Computed properties of CaRhGeN (P4/nmm)

This crystal was derived from CaRhSiN (P4/nmm; itself a constructed crystal) by replacing Si by Ge.

The geometry is from r2SCAN (our DFT code, 500 eV cutoff) under symmetry constraints. Values from the hybrid HSE06 (our DFT code), the machine-learned potential PET-OMat-S and the hybrid HISS (our DFT code) follow a separate relaxation.

Computing times, on virtual CPUs of a shared AMD EPYC server
Method | k-points | One run
r2SCAN (our DFT code) | 9×9×5 | 61 s on 1 CPU
r2SCAN (VASP) | 9×9×5 | not given
TPSS (VASP) | 9×9×5 | not given
HLE17 (VASP) | 9×9×5 | not given
HSE06 (our DFT code) | 9×9×5 | 50 s on 8 CPUs
HISS (our DFT code) | 9×9×5 | 49 s on 8 CPUs
PET-OMat-S | n/a | under 1 s on 1 CPU
PBEsol+DMFT (w2dynamics) | 10×10×4 | not given
One run is the wall time to compute the 8-atom cell from scratch, at fixed geometry with those k-points, plus any analysis of its bands, orbitals and charges, which differs between methods. DMFT's k-points and times are for primitive cells, which can have fewer atoms, and one run covers its bands and all the iterations of its loop.

HSE06 tends to make a metal's bands too wide and its moments too large, so a GGA is often nearer to measurement. HISS tends to make a metal's bands too wide and its moments too large, so a GGA is often nearer to measurement. HISS is a doubly range-separated hybrid on PBE, with exact exchange only at middle range. The density of states is a broadened average over interpolated bands, and can be 20% or more from the value at the Fermi level itself.

Tetragonal, P4/nmm (No. 129, origin choice 1), with a = 3.899 Å, c = 8.691 Å
N 2c (0, 1/2, 0.369)
Ge 2c (0, 1/2, 0.162)
Ca 2c (1/2, 0, 0.367)
Rh 2a (0, 0, 0)

Property | r2SCAN | HSE06 | PET-OMat-S | HISS
Formation energy (eV/atom) | −0.831 | −0.788 | −0.739 | n/a
Volume per atom (Å³) | 16.51 | 16.51 | 16.95 | 16.38
Bulk modulus (GPa) | n/a | n/a | 105 | n/a
Density of states within 0.4 eV of E_F (states/eV per atom) | 0.22 | 0.18 | n/a | 0.16

It has no band gap in r2SCAN. It has none in HSE06 or HISS either. Dynamical mean-field theory (PBEsol+DMFT in w2dynamics; U = 4.5 eV and J = 0.67 eV on Rh d; a static U of 6 eV on N p) describes the paramagnet at 600 K. Such results depend on U and J, and some true Mott insulators stay metals. The paramagnet is a Fermi liquid. It has a mass enhancement of 1.0 and no large unscreened d moment.

At 0 K, PET-OMat-S finds no imaginary vibration in a supercell of 32 atoms.